Relaxed surfaces of MgAsRb (P4/nmm)

Miller indices refer to the conventional cell with roughly a = 4.6 Å, c = 8.0 Å. A slab's termination, or an adsorbate's site, needn't be the most stable one. Unless it was free, the lattice is the bulk crystal's, which may come from another functional.

A (001) slab (4 As, 4 Mg and 4 Rb atoms), relaxed in r2SCAN+rVV10:
12
Lattice="4.5859 0 0 0 4.5859 0 0 0 29.703" pbc="T T F"
Rb 3.439 3.439 7.946
As 1.146 1.146 9.382
Mg 3.439 1.146 10.836
Mg 1.146 3.439 10.836
As 3.439 3.439 12.291
Rb 1.146 1.146 13.723
Rb 3.439 3.439 15.98
As 1.146 1.146 17.412
Mg 3.439 1.146 18.867
Mg 1.146 3.439 18.867
As 3.439 3.439 20.321
Rb 1.146 1.146 21.757

A (001) slab (6 As, 6 Mg and 6 Rb atoms), relaxed in r2SCAN+rVV10 with the first 6 atoms held:
18
Lattice="4.5859 0 0 0 4.5859 0 0 0 37.7287" pbc="T T F"
Rb 3.439 3.439 15.976
As 1.146 1.146 17.41
Mg 3.439 1.146 18.864
Mg 1.146 3.439 18.864
As 3.439 3.439 20.319
Rb 1.146 1.146 21.753
Rb 3.439 3.439 7.946
As 1.146 1.146 9.382
Mg 3.439 1.146 10.836
Mg 1.146 3.439 10.836
As 3.439 3.439 12.291
Rb 1.146 1.146 13.723
Rb 3.439 3.439 24.006
As 1.146 1.146 25.438
Mg 3.439 1.146 26.893
Mg 1.146 3.439 26.893
As 3.439 3.439 28.347
Rb 1.146 1.146 29.783
